Relaxed point defects in GaInAs2 (R3m)

Each is one defect in a periodic cell, named by the atoms that it adds and removes. Nearby atoms may have rearranged, and its site needn't be the most stable one. Unless it was free, the lattice is the bulk crystal's, which may come from another functional.

One As vacancy (As23Ga12In12, charge -3), loosely relaxed in r2SCAN+rVV10:
47
Lattice="-8.2934 2.3941 -6.7959 -2.0734 -8.3794 -6.7959 -10.3668 1.197 6.7959" pbc="T T T"
As -10.33 -5.959 -11.358
In -10.336 -3.606 -10.235
As -4.253 -7.19 -7.646
As -10.339 -3.655 -7.56
As -6.234 -3.603 -7.556
As -8.353 -0.088 -7.649
As -14.372 -3.622 -7.53
Ga -16.575 -4.741 -7.058
Ga -10.377 -1.254 -6.821
Ga -12.347 -4.851 -6.648
Ga -8.276 -4.777 -6.616
As -16.586 -4.792 -4.527
As -18.658 -1.197 -4.519
As -4.162 -4.812 -4.388
As -14.514 -1.202 -4.358
As -10.376 -1.223 -4.365
As -6.252 -1.2 -4.392
As -12.473 2.4 -4.371
As -12.032 -5.083 -4.157
As -8.612 -4.978 -4.131
In -14.435 -5.909 -3.524
In -12.461 -2.566 -3.479
In -10.327 1.226 -3.487
In -14.679 1.262 -3.488
In -6.298 -5.936 -3.4
In -8.29 -2.493 -3.402
In -16.632 -2.426 -3.445
In -4.145 -2.389 -3.439
In -6.222 1.231 -3.447
In -10.362 -5.979 -1.483
As -12.444 -2.378 -0.823
As -4.157 -2.401 -0.781
As -14.506 1.184 -0.831
As -10.368 1.196 -0.799
As -6.265 1.257 -0.77
As -8.249 -2.265 -0.736
Ga -10.321 -3.609 -0.252
Ga -14.488 -3.604 -0.054
Ga -16.585 0.024 -0.059
Ga -12.478 -0.019 -0.078
Ga -6.237 -3.604 -0.011
Ga -4.205 0.021 -0.031
Ga -8.299 0.103 0.137
As -12.435 0.006 2.379
As -8.345 0.499 2.624
In -10.262 -1.165 3.268
Ga -10.377 1.19 6.463

One As vacancy (As23Ga12In12, charge +1), relaxed in r2SCAN+rVV10:
47
Lattice="-8.2934 2.3941 -6.7959 -2.0734 -8.3794 -6.7959 -10.3668 1.197 6.7959" pbc="T T T"
In -10.399 -4.04 -10.214
As -14.531 -3.596 -7.559
As -10.388 -3.627 -7.552
As -4.178 -7.142 -7.545
As -6.227 -3.595 -7.485
As -8.276 -0.043 -7.546
Ga -16.584 -4.785 -6.778
Ga -12.456 -4.786 -6.763
Ga -8.324 -4.801 -6.769
Ga -10.384 -1.188 -6.823
Ga -4.123 -4.753 -6.746
Ga -6.18 -1.192 -6.746
As -14.483 -1.178 -4.362
As -10.278 -1.016 -4.37
As -12.242 2.384 -4.369
As -8.371 -4.834 -4.333
As -4.066 -4.849 -4.315
As -16.785 -4.749 -4.323
As -12.517 -4.692 -4.32
As -18.728 -1.394 -4.325
As -6.238 -1.103 -4.314
In -10.5 -6.065 -3.448
In -6.239 -5.971 -3.421
In -14.633 -5.942 -3.415
In -8.298 -2.42 -3.42
In -4.114 -2.374 -3.413
In -12.354 -2.269 -3.357
In -14.365 1.211 -3.357
In -6.614 1.386 -3.41
In -9.92 1.458 -3.431
In -16.538 -2.365 -3.329
As -10.368 -5.988 -0.774
As -8.31 -2.406 -0.763
As -4.165 -2.403 -0.783
As -10.332 1.221 -0.772
As -12.424 -2.37 -0.733
As -14.488 1.203 -0.732
As -6.266 1.2 -0.749
Ga -10.365 -3.591 0.016
Ga -6.236 -3.598 -0.015
Ga -12.404 0.024 -0.01
Ga -8.307 -0.014 0.031
Ga -4.149 -0.017 -0.026
As -12.378 0.035 2.44
As -8.252 -0.119 2.473
In -10.391 -1.328 3.38
Ga -10.38 1.192 6.413

One As vacancy (As23Ga12In12, charge -1), relaxed in r2SCAN+rVV10:
47
Lattice="-8.2934 2.3941 -6.7959 -2.0734 -8.3794 -6.7959 -10.3668 1.197 6.7959" pbc="T T T"
In -10.66 -4 -10.158
As -6.22 -3.671 -7.562
As -14.48 -3.594 -7.569
As -8.241 -0.092 -7.593
As -10.389 -3.529 -7.504
As -3.996 -7.265 -7.38
Ga -16.506 -4.797 -6.756
Ga -8.35 -4.844 -6.847
Ga -4.126 -4.818 -6.764
Ga -6.192 -1.302 -6.769
Ga -12.406 -4.763 -6.719
Ga -10.34 -1.137 -6.718
Ga -8.046 2.191 -6.568
As -8.408 -4.827 -4.381
As -14.514 -1.213 -4.359
As -12.391 2.433 -4.402
As -16.671 -4.898 -4.305
As -4.151 -4.72 -4.327
As -12.465 -4.643 -4.266
As -18.836 -1.481 -4.318
As -6.224 -1.178 -4.338
As -10.265 -0.809 -4.274
In -6.767 1.395 -3.968
In -8.345 -2.397 -3.453
In -10.482 -6.096 -3.411
In -6.278 -5.925 -3.433
In -16.602 -2.472 -3.409
In -4.108 -2.316 -3.383
In -12.317 -2.193 -3.35
In -14.44 1.192 -3.371
In -9.981 1.795 -3.402
In -14.496 -5.956 -3.26
As -6.311 1.225 -1.038
As -10.316 -6.039 -0.753
As -8.316 -2.428 -0.775
As -4.139 -2.364 -0.754
As -10.339 1.248 -0.756
As -12.416 -2.375 -0.72
As -14.5 1.173 -0.738
Ga -8.269 0 -0.061
Ga -4.181 0.069 -0.081
Ga -10.365 -3.646 0.031
Ga -6.211 -3.584 -0.023
Ga -12.404 0.031 0.009
As -8.279 -0.124 2.408
As -12.35 0.054 2.467
In -10.388 -1.404 3.347

One As vacancy (As23Ga12In12, charge -2, atomic moments summing to 0.6 μB), relaxed in r2SCAN+rVV10:
47
Lattice="-8.2934 2.3941 -6.7959 -2.0734 -8.3794 -6.7959 -10.3668 1.197 6.7959" pbc="T T T"
Ga -10.17 -6.061 -13.208
In -10.661 -4.031 -10.291
As -14.485 -3.594 -7.572
As -6.237 -3.646 -7.589
As -10.384 -3.542 -7.577
As -8.261 -0.012 -7.559
As -4.04 -7.228 -7.445
Ga -8.35 -4.84 -6.852
Ga -16.547 -4.774 -6.783
Ga -4.158 -4.802 -6.788
Ga -6.223 -1.272 -6.799
Ga -12.397 -4.754 -6.74
Ga -10.325 -1.165 -6.738
As -8.395 -4.833 -4.391
As -14.528 -1.213 -4.363
As -6.206 -1.204 -4.361
As -16.767 -4.894 -4.335
As -12.495 -4.659 -4.291
As -4.168 -4.709 -4.346
As -18.843 -1.429 -4.346
As -10.279 -0.868 -4.285
As -12.265 2.372 -4.337
In -6.837 1.312 -3.83
In -8.329 -2.408 -3.459
In -10.487 -6.079 -3.427
In -6.266 -5.96 -3.445
In -16.637 -2.467 -3.434
In -4.103 -2.322 -3.378
In -12.335 -2.224 -3.365
In -14.389 1.197 -3.373
In -9.81 1.697 -3.362
In -14.581 -5.93 -3.303
As -6.246 1.189 -0.946
As -10.34 -6.019 -0.783
As -8.3 -2.405 -0.781
As -12.423 -2.376 -0.731
As -4.128 -2.364 -0.745
As -14.498 1.18 -0.741
As -10.32 1.236 -0.729
Ga -10.347 -3.636 0.001
Ga -6.204 -3.582 -0.027
Ga -12.404 0.026 0.015
Ga -8.242 0.009 -0.011
Ga -4.15 0.071 -0.007
As -8.257 -0.13 2.446
As -12.351 0.054 2.467
In -10.383 -1.384 3.394

One Ga vacancy (As24Ga11In12, charge -3), loosely relaxed in r2SCAN+rVV10:
47
Lattice="-8.2934 2.3941 -6.7959 -2.0734 -8.3794 -6.7959 -10.3668 1.197 6.7959" pbc="T T T"
As -10.365 -5.987 -11.529
In -10.347 -3.759 -10.219
As -10.366 -3.6 -7.56
As -4.008 -7.311 -7.455
As -14.477 -3.592 -7.549
As -6.208 -3.586 -7.544
As -8.334 0.185 -7.459
Ga -4.168 -4.902 -6.833
Ga -12.416 -4.799 -6.765
Ga -8.283 -4.781 -6.803
Ga -16.613 -4.707 -6.825
Ga -10.29 -1.18 -6.839
Ga -6.331 -1.16 -6.833
As -16.583 -4.812 -4.358
As -4.104 -4.801 -4.363
As -18.677 -1.19 -4.358
As -14.513 -1.2 -4.351
As -10.379 -1.173 -4.363
As -6.21 -1.156 -4.365
As -12.424 2.369 -4.362
As -12.442 -4.826 -4.32
As -8.288 -4.788 -4.35
In -6.19 -5.993 -3.404
In -16.61 -2.412 -3.392
In -12.43 -2.409 -3.378
In -8.285 -2.369 -3.405
In -4.15 -2.396 -3.406
In -14.519 1.21 -3.378
In -10.225 1.276 -3.428
In -6.352 1.296 -3.422
In -14.551 -5.993 -3.265
In -10.34 -5.973 -3.26
As -8.278 -2.363 -0.755
As -4.138 -2.391 -0.761
As -10.38 1.189 -0.768
As -6.227 1.202 -0.763
As -10.462 -6.043 -0.655
As -12.437 -2.429 -0.743
As -14.543 1.217 -0.744
Ga -10.311 -3.657 -0.029
Ga -6.199 -3.577 -0.008
Ga -12.472 -0.019 -0.008
Ga -8.292 0.025 0.032
Ga -4.096 0.055 -0.041
As -12.419 0.007 2.439
As -8.325 0.013 2.477
In -10.388 -1.235 3.528

One In vacancy (As24Ga12In11, charge -3), relaxed in r2SCAN+rVV10:
47
Lattice="-8.2934 2.3941 -6.7959 -2.0734 -8.3794 -6.7959 -10.3668 1.197 6.7959" pbc="T T T"
As -10.359 -5.986 -11.137
In -10.351 -3.574 -10.157
As -4.113 -7.204 -7.578
As -8.293 0.034 -7.581
As -14.522 -3.611 -7.547
As -10.367 -3.618 -7.526
As -6.218 -3.594 -7.545
Ga -16.688 -4.714 -6.81
Ga -14.542 -1.217 -6.779
Ga -10.338 -1.207 -6.794
Ga -12.458 -4.809 -6.652
Ga -8.267 -4.778 -6.64
As -16.527 -4.817 -4.35
As -4.172 -4.825 -4.357
As -6.26 -1.208 -4.36
As -18.652 -1.138 -4.352
As -12.025 -5.078 -4.257
As -14.481 -1.183 -4.327
As -10.368 -1.233 -4.345
As -12.468 2.404 -4.344
As -8.631 -4.989 -4.242
In -14.338 -5.937 -3.465
In -12.441 -2.611 -3.486
In -14.697 1.298 -3.486
In -6.363 -5.916 -3.425
In -8.3 -2.56 -3.427
In -16.589 -2.399 -3.406
In -4.159 -2.406 -3.403
In -10.392 1.177 -3.391
In -6.193 1.194 -3.362
As -10.363 -5.988 -1.028
As -12.412 -2.431 -0.801
As -8.311 -2.397 -0.753
As -14.528 1.233 -0.802
As -10.381 1.185 -0.76
As -4.15 -2.4 -0.748
As -6.239 1.203 -0.731
Ga -12.315 -7.115 -0.011
Ga -10.349 -3.722 -0.016
Ga -14.483 -3.602 -0.021
Ga -16.578 0.026 -0.024
Ga -12.47 -0.02 -0.041
Ga -4.138 0.024 0.004
Ga -8.317 -0.013 0.142
As -12.449 -0.009 2.418
As -8.331 0.497 2.538
In -10.233 -1.076 3.328

One interstitial As atom (As25Ga12In12, charge +1), loosely relaxed in r2SCAN+rVV10:
49
Lattice="-8.2934 2.3941 -6.7959 -2.0734 -8.3794 -6.7959 -10.3668 1.197 6.7959" pbc="T T T"
As -10.337 -5.989 -11.17
In -10.369 -3.632 -10.146
As -10.766 -3.645 -7.554
As -14.631 -3.495 -7.551
As -4.134 -7.171 -7.51
As -8.196 -0.035 -7.52
Ga -8.98 -5.242 -7.057
Ga -12.735 -4.823 -6.764
Ga -16.629 -4.669 -6.751
Ga -10.253 -1.278 -6.741
Ga -14.387 -1.153 -6.737
As -7.701 -3.386 -6.473
As -8.191 -4.742 -4.396
As -16.586 -4.772 -4.302
As -12.498 -4.74 -4.343
As -4.081 -4.744 -4.295
As -14.437 -1.173 -4.31
As -10.293 -1.219 -4.308
As -6.17 -1.237 -4.328
As -12.396 2.4 -4.318
As -18.622 -1.237 -4.236
In -10.41 -5.955 -3.466
In -6.143 -5.985 -3.383
In -10.322 1.188 -3.374
In -6.219 1.157 -3.416
In -14.515 -5.984 -3.335
In -16.503 -2.391 -3.331
In -12.379 -2.37 -3.322
In -4.076 -2.347 -3.326
In -14.471 1.222 -3.347
In -8.258 -2.388 -3.238
As -10.399 -5.982 -0.795
As -15.938 -2.114 -0.774
As -6.284 0.906 -0.792
As -12.251 -2.391 -0.696
As -4.034 -2.399 -0.702
As -10.358 1.178 -0.736
As -14.339 1.378 -0.729
As -8.248 -2.477 -0.634
Ga -12.375 0.002 0.04
Ga -16.33 0.236 0.042
Ga -18.659 3.562 -0.022
Ga -10.282 -3.665 0.108
Ga -14.218 -3.636 0.105
Ga -8.371 -0.119 0.055
Ga -4.079 -0.008 0.065
As -12.378 0.016 2.472
As -8.256 0.001 2.474
In -10.33 -1.203 3.451

One interstitial As atom (As25Ga12In12, charge +3), loosely relaxed in r2SCAN+rVV10:
49
Lattice="-8.2934 2.3941 -6.7959 -2.0734 -8.3794 -6.7959 -10.3668 1.197 6.7959" pbc="T T T"
As -10.435 -5.978 -11.171
In -9.937 -3.387 -10.258
As -12.406 -4.827 -10.032
As -4.121 -7.215 -7.682
As -10.331 -3.616 -7.667
As -14.542 -3.578 -7.563
As -6.16 -3.599 -7.53
As -8.222 -0.017 -7.529
Ga -12.438 -4.829 -6.93
Ga -8.251 -4.781 -6.898
Ga -10.295 -1.232 -6.9
Ga -16.601 -4.786 -6.804
Ga -14.468 -1.194 -6.787
As -12.542 -4.896 -4.482
As -8.531 -4.63 -4.477
As -10.308 -1.56 -4.48
As -18.324 -1.064 -4.476
As -4.125 -4.931 -4.379
As -16.637 -4.731 -4.377
As -14.354 -1.156 -4.36
As -6.08 -1.164 -4.369
As -12.306 2.421 -4.379
In -14.625 -6.109 -3.525
In -10.481 -5.974 -3.387
In -6.628 -5.829 -3.385
In -12.446 -2.572 -3.386
In -8.105 -2.333 -3.35
In -10.394 0.685 -3.386
In -4.079 -2.45 -3.309
In -16.386 -2.382 -3.346
In -14.442 1.192 -3.284
In -6.186 1.212 -3.303
As -10.368 -6 -0.77
As -12.407 -2.462 -0.769
As -8.223 -2.396 -0.771
As -10.333 1.098 -0.77
As -4.095 -2.415 -0.708
As -14.447 1.188 -0.696
As -6.167 1.18 -0.705
Ga -14.478 -3.682 -0.077
Ga -10.299 -3.603 -0.099
Ga -4.049 0.005 -0.073
Ga -12.405 -0.087 -0.01
Ga -16.517 -0.011 -0.006
Ga -8.231 -0.027 0.008
As -12.367 -0.161 2.416
As -8.14 0.044 2.436
In -10.207 -1.121 3.449
Ga -10.384 1.2 6.725

One interstitial As atom (As25Ga12In12, charge -1), loosely relaxed in r2SCAN+rVV10:
49
Lattice="-8.2934 2.3941 -6.7959 -2.0734 -8.3794 -6.7959 -10.3668 1.197 6.7959" pbc="T T T"
As -10.284 -5.969 -11.215
In -10.37 -3.595 -10.19
As -10.349 -3.573 -7.562
As -7.982 0.018 -7.57
As -4.12 -7.117 -7.545
As -14.561 -3.617 -7.517
As -6.224 -3.601 -7.501
Ga -10.086 -1.174 -6.915
Ga -16.597 -4.829 -6.814
Ga -8.283 -4.788 -6.782
Ga -12.42 -4.736 -6.797
As -12.891 -0.109 -6.39
As -10.342 -1.151 -4.461
As -16.556 -4.802 -4.373
As -12.425 -4.771 -4.368
As -8.292 -4.763 -4.354
As -4.131 -4.82 -4.417
As -18.694 -1.179 -4.384
As -14.676 -1.248 -4.273
As -6.174 -1.23 -4.35
As -12.395 2.519 -4.291
In -4.006 -2.402 -3.661
In -12.462 -2.34 -3.499
In -10.302 1.247 -3.487
In -14.487 -6.004 -3.381
In -10.352 -5.982 -3.413
In -8.32 -2.354 -3.419
In -14.449 1.184 -3.425
In -6.174 1.171 -3.421
In -6.212 -5.886 -3.325
In -16.712 -2.448 -3.308
As -3.007 -1.87 -1.383
As -10.227 1.287 -0.863
As -10.337 -5.957 -0.784
As -8.454 -2.352 -0.796
As -12.444 -2.318 -0.844
As -14.39 1.186 -0.789
As -6.176 1.211 -0.791
Ga -12.381 -7.143 -0.061
Ga -14.451 -3.557 -0.071
Ga -12.244 0.086 -0.145
Ga -6.576 -3.682 0.018
Ga -10.46 -3.563 -0.036
Ga -16.389 -0.007 0.007
Ga -8.23 0.029 -0.024
Ga -4.194 -0.012 0.061
As -12.278 0.057 2.254
As -8.223 0.008 2.405
In -10.297 -1.183 3.393

One interstitial As atom (As25Ga12In12, charge -3), loosely relaxed in r2SCAN+rVV10:
49
Lattice="-8.2934 2.3941 -6.7959 -2.0734 -8.3794 -6.7959 -10.3668 1.197 6.7959" pbc="T T T"
As -10.306 -5.953 -11.222
In -10.402 -3.572 -10.202
As -14.599 -3.73 -7.594
As -10.351 -3.464 -7.561
As -6.248 -3.609 -7.472
As -4.016 -6.837 -7.446
As -7.909 -0.061 -7.443
Ga -10.454 -0.985 -6.896
Ga -16.623 -4.909 -6.837
Ga -8.315 -4.802 -6.803
Ga -12.391 -4.688 -6.832
Ga -14.99 -1.468 -6.67
As -16.56 -4.853 -4.37
As -12.457 -4.799 -4.392
As -8.295 -4.79 -4.368
As -10.36 -1.169 -4.434
As -18.704 -1.134 -4.369
As -12.418 2.371 -4.44
As -4.139 -4.636 -4.302
As -14.715 -1.313 -4.25
As -6.071 -1.274 -4.293
In -6.185 -5.997 -3.456
In -12.474 -2.379 -3.487
In -14.53 1.161 -3.486
In -10.306 1.233 -3.48
In -10.364 -5.978 -3.408
In -8.272 -2.362 -3.448
In -6.22 1.153 -3.405
In -14.485 -6.08 -3.308
In -16.767 -2.495 -3.28
In -4.158 -2.415 -2.936
As -2.245 -1.307 -1.44
As -12.419 -2.22 -0.857
As -14.354 1.134 -0.857
As -10.153 1.328 -0.87
As -10.329 -5.957 -0.784
As -8.457 -2.392 -0.793
As -6.106 1.145 -0.766
As -4.732 -2.752 -0.386
Ga -12.399 -7.159 -0.097
Ga -4.028 -0.221 -0.109
Ga -12.164 0.164 -0.136
Ga -10.492 -3.552 -0.039
Ga -14.403 -3.329 0.042
Ga -8.193 0.004 -0.036
Ga -16.292 -0.046 0.053
As -12.476 -0.016 2.213
As -8.319 -0.001 2.405
In -10.441 -1.118 3.493

One interstitial As atom (As25Ga12In12, charge +2, atomic moments summing to 0.6 μB), loosely relaxed in r2SCAN+rVV10:
49
Lattice="-8.2934 2.3941 -6.7959 -2.0734 -8.3794 -6.7959 -10.3668 1.197 6.7959" pbc="T T T"
As -10.344 -5.997 -11.188
As -12.436 -4.833 -10.309
In -9.973 -3.419 -10.259
As -10.307 -3.604 -7.661
As -4.114 -7.212 -7.628
As -14.55 -3.577 -7.536
As -6.159 -3.6 -7.534
As -8.225 -0.017 -7.535
Ga -12.422 -4.824 -7.016
Ga -8.25 -4.78 -6.884
Ga -10.293 -1.235 -6.883
Ga -16.597 -4.791 -6.786
Ga -14.47 -1.203 -6.767
As -12.515 -4.881 -4.522
As -8.473 -4.688 -4.461
As -10.324 -1.485 -4.461
As -18.347 -1.077 -4.455
As -16.612 -4.756 -4.357
As -4.094 -4.841 -4.393
As -6.126 -1.194 -4.362
As -12.384 2.378 -4.397
As -14.369 -1.185 -4.343
In -14.566 -6.073 -3.479
In -10.469 -5.961 -3.392
In -12.426 -2.57 -3.39
In -16.409 -2.4 -3.35
In -8.153 -2.366 -3.358
In -10.37 0.755 -3.357
In -6.558 -5.839 -3.346
In -4.093 -2.422 -3.314
In -14.494 1.167 -3.286
In -6.172 1.182 -3.313
As -10.356 -5.993 -0.774
As -12.397 -2.454 -0.772
As -8.22 -2.399 -0.764
As -10.335 1.09 -0.75
As -4.1 -2.424 -0.715
As -14.456 1.184 -0.693
As -6.182 1.179 -0.716
Ga -14.468 -3.65 -0.056
Ga -10.293 -3.599 -0.077
Ga -4.079 -0.007 -0.066
Ga -12.404 -0.078 0.004
Ga -16.524 -0.014 0.002
Ga -8.241 -0.028 0.024
As -12.38 -0.122 2.433
As -8.18 0.043 2.45
In -10.243 -1.132 3.446
Ga -10.351 1.193 6.741

One interstitial As atom (As25Ga12In12, charge -2, atomic moments summing to 0.6 μB), loosely relaxed in r2SCAN+rVV10:
49
Lattice="-8.2934 2.3941 -6.7959 -2.0734 -8.3794 -6.7959 -10.3668 1.197 6.7959" pbc="T T T"
As -10.306 -5.953 -11.205
In -10.383 -3.568 -10.198
As -14.588 -3.747 -7.607
As -10.348 -3.49 -7.562
As -4.038 -6.883 -7.467
As -6.227 -3.598 -7.507
As -7.968 -0.05 -7.468
Ga -16.62 -4.907 -6.833
Ga -8.291 -4.789 -6.812
Ga -12.388 -4.703 -6.824
Ga -14.996 -1.469 -6.781
Ga -10.415 -1.06 -6.841
As -16.557 -4.836 -4.377
As -12.447 -4.795 -4.387
As -8.285 -4.785 -4.375
As -18.686 -1.151 -4.375
As -10.37 -1.168 -4.403
As -12.418 2.373 -4.4
As -4.132 -4.674 -4.322
As -14.662 -1.28 -4.348
As -6.108 -1.248 -4.317
In -6.187 -5.992 -3.454
In -12.484 -2.381 -3.475
In -8.282 -2.364 -3.453
In -14.525 1.156 -3.471
In -10.303 1.233 -3.46
In -10.355 -5.975 -3.41
In -6.205 1.169 -3.403
In -14.489 -6.043 -3.32
In -16.7 -2.462 -3.326
In -4.183 -2.423 -3.028
As -2.374 -1.374 -1.345
As -10.326 -5.958 -0.782
As -8.47 -2.373 -0.81
As -12.42 -2.224 -0.846
As -14.36 1.132 -0.842
As -6.122 1.16 -0.768
As -10.176 1.31 -0.845
As -4.681 -2.716 -0.372
Ga -12.382 -7.144 -0.067
Ga -12.186 0.149 -0.084
Ga -10.489 -3.554 -0.035
Ga -14.403 -3.353 0.019
Ga -4.07 -0.143 -0.041
Ga -16.322 -0.032 0.026
Ga -8.197 0.01 -0.029
As -12.459 -0.014 2.296
As -8.302 0.003 2.409
In -10.399 -1.149 3.475

One interstitial Ga atom (As24Ga13In12, charge +3), relaxed in r2SCAN+rVV10:
49
Lattice="-8.2934 2.3941 -6.7959 -2.0734 -8.3794 -6.7959 -10.3668 1.197 6.7959" pbc="T T T"
As -10.39 -6.003 -11.175
In -10.281 -3.655 -10.127
As -4.136 -7.22 -7.563
As -6.228 -3.595 -7.57
As -8.32 0.029 -7.566
As -14.518 -3.593 -7.502
As -10.417 -3.566 -7.536
Ga -8.387 -4.839 -6.876
Ga -16.579 -4.798 -6.793
Ga -12.449 -4.811 -6.797
Ga -10.364 -1.171 -6.816
Ga -6.229 -3.602 -5.043
As -16.555 -4.857 -4.352
As -12.395 -4.755 -4.368
As -8.294 -4.79 -4.375
As -4.144 -4.8 -4.369
As -14.519 -1.201 -4.358
As -10.426 -1.158 -4.392
As -6.232 -1.193 -4.371
As -18.702 -1.141 -4.355
As -12.436 2.326 -4.39
In -16.623 -2.418 -3.558
In -14.443 -5.976 -3.38
In -12.458 -2.387 -3.378
In -14.513 1.177 -3.376
In -6.226 -6.147 -3.303
In -10.455 -6.042 -3.296
In -8.44 -2.321 -3.306
In -4.02 -2.319 -3.318
In -10.372 1.194 -3.35
In -6.229 1.298 -3.33
As -12.417 -2.374 -0.765
As -14.486 1.207 -0.764
As -10.35 -5.977 -0.705
As -8.297 -2.396 -0.709
As -4.165 -2.402 -0.73
As -6.224 1.146 -0.739
As -10.372 1.193 -0.746
Ga -14.419 -3.648 -0.082
Ga -16.591 0.112 -0.08
Ga -12.419 -7.171 -0.016
Ga -10.37 -3.58 -0.001
Ga -6.226 -3.594 0
Ga -12.434 0.004 -0.014
Ga -8.316 0.004 -0.002
Ga -4.126 -0.007 -0.018
As -12.383 0.032 2.407
As -8.241 0.016 2.426
In -10.324 -1.146 3.413

One interstitial In atom (As24Ga12In13, charge +3), loosely relaxed in r2SCAN+rVV10:
49
Lattice="-8.2934 2.3941 -6.7959 -2.0734 -8.3794 -6.7959 -10.3668 1.197 6.7959" pbc="T T T"
As -10.404 -6.011 -11.167
In -10.22 -3.687 -10.093
As -6.237 -3.598 -7.67
As -4.137 -7.227 -7.567
As -8.33 0.034 -7.57
As -14.517 -3.597 -7.498
As -10.413 -3.57 -7.514
Ga -16.582 -4.805 -6.805
Ga -12.452 -4.814 -6.793
Ga -8.398 -4.846 -6.84
Ga -10.367 -1.169 -6.815
In -6.213 -3.589 -5.048
As -16.557 -4.843 -4.368
As -12.42 -4.762 -4.367
As -14.483 -1.18 -4.38
As -10.425 -1.158 -4.392
As -18.691 -1.148 -4.37
As -12.433 2.324 -4.391
As -4.054 -4.859 -4.343
As -8.367 -4.833 -4.312
As -6.238 -1.082 -4.346
In -16.585 -2.395 -3.628
In -14.467 -5.978 -3.383
In -12.45 -2.395 -3.384
In -14.516 1.188 -3.384
In -6.215 -6.159 -3.292
In -10.518 -6.076 -3.278
In -8.443 -2.306 -3.294
In -4.008 -2.312 -3.324
In -10.381 1.186 -3.341
In -6.225 1.369 -3.294
As -12.418 -2.374 -0.776
As -14.486 1.206 -0.776
As -10.358 -5.982 -0.698
As -8.299 -2.396 -0.703
As -4.161 -2.402 -0.741
As -6.223 1.149 -0.716
As -10.373 1.191 -0.742
Ga -14.409 -3.659 -0.09
Ga -16.597 0.13 -0.089
Ga -12.421 -7.17 -0.007
Ga -10.378 -3.58 -0.011
Ga -6.219 -3.591 -0.014
Ga -12.435 0.004 -0.021
Ga -8.319 0 0.003
Ga -4.122 -0.014 -0.016
As -12.379 0.035 2.397
As -8.26 -0.001 2.429
In -10.338 -1.165 3.411

One interstitial In atom (As24Ga12In13, charge +2, atomic moments summing to 0.6 μB), relaxed in r2SCAN+rVV10:
49
Lattice="-8.2934 2.3941 -6.7959 -2.0734 -8.3794 -6.7959 -10.3668 1.197 6.7959" pbc="T T T"
Ga -10.361 -5.982 -13.583
As -10.419 -6.019 -11.156
In -10.227 -3.683 -10.097
As -6.226 -3.595 -7.723
As -4.138 -7.213 -7.563
As -8.316 0.022 -7.563
As -14.52 -3.594 -7.504
As -10.405 -3.585 -7.507
Ga -16.594 -4.802 -6.808
Ga -12.458 -4.809 -6.786
Ga -8.375 -4.837 -6.813
Ga -10.356 -1.181 -6.808
In -6.232 -3.598 -5.069
As -16.571 -4.816 -4.378
As -12.458 -4.778 -4.361
As -18.68 -1.168 -4.381
As -14.45 -1.162 -4.415
As -10.405 -1.173 -4.383
As -12.436 2.351 -4.383
As -8.415 -4.858 -4.27
As -4.019 -4.848 -4.324
As -6.209 -1.057 -4.325
In -16.546 -2.367 -3.623
In -14.508 -5.978 -3.379
In -12.442 -2.403 -3.398
In -14.516 1.196 -3.396
In -10.54 -6.087 -3.285
In -6.21 -6.117 -3.301
In -8.403 -2.318 -3.301
In -4.017 -2.319 -3.335
In -10.395 1.18 -3.344
In -6.226 1.363 -3.299
As -12.415 -2.375 -0.787
As -14.485 1.21 -0.785
As -10.379 -5.993 -0.699
As -8.299 -2.399 -0.708
As -4.131 -2.385 -0.749
As -10.372 1.191 -0.74
As -6.231 1.16 -0.71
Ga -14.419 -3.635 -0.079
Ga -16.579 0.103 -0.078
Ga -10.382 -3.589 -0.014
Ga -6.197 -3.579 -0.038
Ga -12.434 0.004 -0.019
Ga -8.318 -0.008 0.013
Ga -4.126 0.001 -0.011
As -12.382 0.033 2.403
As -8.288 -0.025 2.437
In -10.355 -1.195 3.416

As in place of one In atom (As25Ga12In11, charge +1, atomic moments summing to 0.6 μB), loosely relaxed in r2SCAN+rVV10:
48
Lattice="-8.2934 2.3941 -6.7959 -2.0734 -8.3794 -6.7959 -10.3668 1.197 6.7959" pbc="T T T"
As -10.323 -5.964 -11.14
In -10.374 -3.553 -10.204
As -10.364 -3.581 -7.573
As -4.146 -7.191 -7.539
As -14.5 -3.602 -7.521
As -6.232 -3.602 -7.546
As -8.295 -0.002 -7.536
Ga -16.56 -4.808 -6.782
Ga -12.397 -4.81 -6.841
Ga -8.305 -4.8 -6.848
Ga -4.161 -4.798 -6.792
Ga -14.507 -1.196 -6.786
Ga -10.368 -1.197 -6.8
Ga -6.229 -1.211 -6.79
Ga -8.307 2.382 -6.775
As -12.337 -4.841 -4.367
As -8.353 -4.828 -4.375
As -4.196 -4.796 -4.354
As -10.373 -1.187 -4.363
As -6.249 -1.24 -4.354
As -12.43 2.376 -4.364
As -16.531 -4.809 -4.346
As -14.532 -1.21 -4.344
As -18.645 -1.147 -4.349
In -14.459 -6.024 -3.365
As -10.336 -5.97 -3.416
In -6.245 -6.029 -3.355
In -16.613 -2.415 -3.38
In -12.428 -2.393 -3.371
In -8.338 -2.403 -3.356
In -4.161 -2.405 -3.378
In -14.503 1.203 -3.371
In -10.333 1.211 -3.401
In -6.189 1.167 -3.406
As -4.151 -2.402 -0.751
As -10.381 1.185 -0.773
As -6.206 1.188 -0.776
As -10.366 -5.991 -0.687
As -12.455 -2.406 -0.744
As -8.294 -2.384 -0.725
As -14.528 1.186 -0.744
Ga -10.368 -3.566 0.012
Ga -12.448 -0.008 -0.011
Ga -8.288 0.042 -0.044
Ga -4.143 -0.008 -0.005
As -12.455 -0.015 2.425
As -8.285 0.11 2.431
In -10.368 -1.141 3.433
